Relaxed structures: Fm-3m Au(100) on R3m CsGeI3(11-20)

6 cells of Au(100) on 1 of CsGeI3(11-20), with [011] along [1-10-1]; the film is strained by +2.8% and −2.9% in the plane and −0.1% along its normal. The learned potential PET-MAD placed the film on the substrate, for up to three pairs of terminations. DFT then relaxed up to 6 Å on each side of the interface, with the rest of the substrate held and the rest of the film rigid, and the same atoms of each slab alone.

The interface (Au36Cs6Ge6I18), relaxed in r2SCAN+rVV10:
66
Lattice="5.9553 0 0 0.2331 8.5009 0 0 0 50.4" pbc="T T F"
I 3.172 2.799 6.893
Ge 3.184 0.594 8.484
I 5.899 0.033 8.569
Cs 0.163 4.217 9.047
I 3.145 6.309 10.798
I 3.036 1.965 10.864
I 6.019 4.215 12.905
Ge 3.276 4.501 12.905
Cs 6.187 8.499 12.905
I 3.01 2.07 15.009
I 3.126 6.321 14.971
Ge 3.16 0.25 17.075
Cs 6.07 4.248 17.075
I 6.135 8.465 17.075
I 3.01 2.07 19.14
I 3.126 6.321 19.178
I 6.019 4.215 21.244
Ge 3.276 4.501 21.244
Cs 6.187 8.499 21.244
I 3.01 2.07 23.348
I 3.126 6.321 23.31
Ge 3.16 0.25 25.414
Cs 6.07 4.248 25.414
I 6.135 8.465 25.414
I 3.173 6.163 27.264
I 3.047 1.924 27.751
Cs 0.227 8.054 29.127
I 0.166 3.273 30.562
I 3.18 6.148 30.793
Ge 3.103 3.153 31.015
Au 0.121 1.739 33.192
Au 3.1 1.816 33.161
Au 3.162 4.623 33.243
Au 3.264 7.591 33.193
Au 0.188 4.673 33.255
Au 0.272 7.471 33.275
Au 4.53 0.412 35.248
Au 1.576 0.405 35.251
Au 1.633 3.231 35.264
Au 4.637 3.237 35.262
Au 1.728 6.061 35.267
Au 4.683 6.064 35.259
Au 0.113 1.806 37.29
Au 3.092 1.812 37.316
Au 0.191 4.65 37.332
Au 3.17 4.643 37.312
Au 0.269 7.484 37.317
Au 3.248 7.481 37.294
Au 1.563 0.393 39.353
Au 4.541 0.393 39.353
Au 1.641 3.227 39.353
Au 4.619 3.227 39.353
Au 1.718 6.06 39.353
Au 4.696 6.06 39.353
Au 0.108 1.801 41.42
Au 3.086 1.801 41.42
Au 0.186 4.635 41.42
Au 3.164 4.635 41.42
Au 0.264 7.468 41.42
Au 3.241 7.468 41.42
Au 1.56 0.386 43.462
Au 4.537 0.386 43.462
Au 1.637 3.22 43.462
Au 4.615 3.22 43.462
Au 1.715 6.053 43.462
Au 4.693 6.053 43.462

The strained slab of Fm-3m Au(100) alone (Au36), relaxed in r2SCAN+rVV10:
36
Lattice="5.9553 0 0 0.2331 8.5009 0 0 0 24" pbc="T T F"
Au 0.123 1.804 6.92
Au 3.101 1.804 6.92
Au 0.201 4.638 6.92
Au 3.178 4.638 6.92
Au 0.278 7.471 6.92
Au 3.256 7.471 6.92
Au 1.572 0.387 8.934
Au 4.55 0.387 8.934
Au 1.65 3.221 8.934
Au 4.628 3.221 8.934
Au 1.728 6.054 8.934
Au 4.705 6.054 8.934
Au 0.122 1.805 10.981
Au 3.1 1.805 10.981
Au 0.2 4.638 10.981
Au 3.178 4.638 10.981
Au 0.278 7.472 10.981
Au 3.255 7.472 10.981
Au 1.573 0.388 13.028
Au 4.55 0.388 13.028
Au 1.65 3.222 13.028
Au 4.628 3.222 13.028
Au 1.728 6.056 13.028
Au 4.706 6.056 13.028
Au 0.118 1.796 15.095
Au 3.096 1.796 15.095
Au 0.196 4.63 15.095
Au 3.173 4.63 15.095
Au 0.273 7.464 15.095
Au 3.251 7.464 15.095
Au 1.569 0.381 17.137
Au 4.547 0.381 17.137
Au 1.647 3.215 17.137
Au 4.625 3.215 17.137
Au 1.724 6.048 17.137
Au 4.702 6.048 17.137
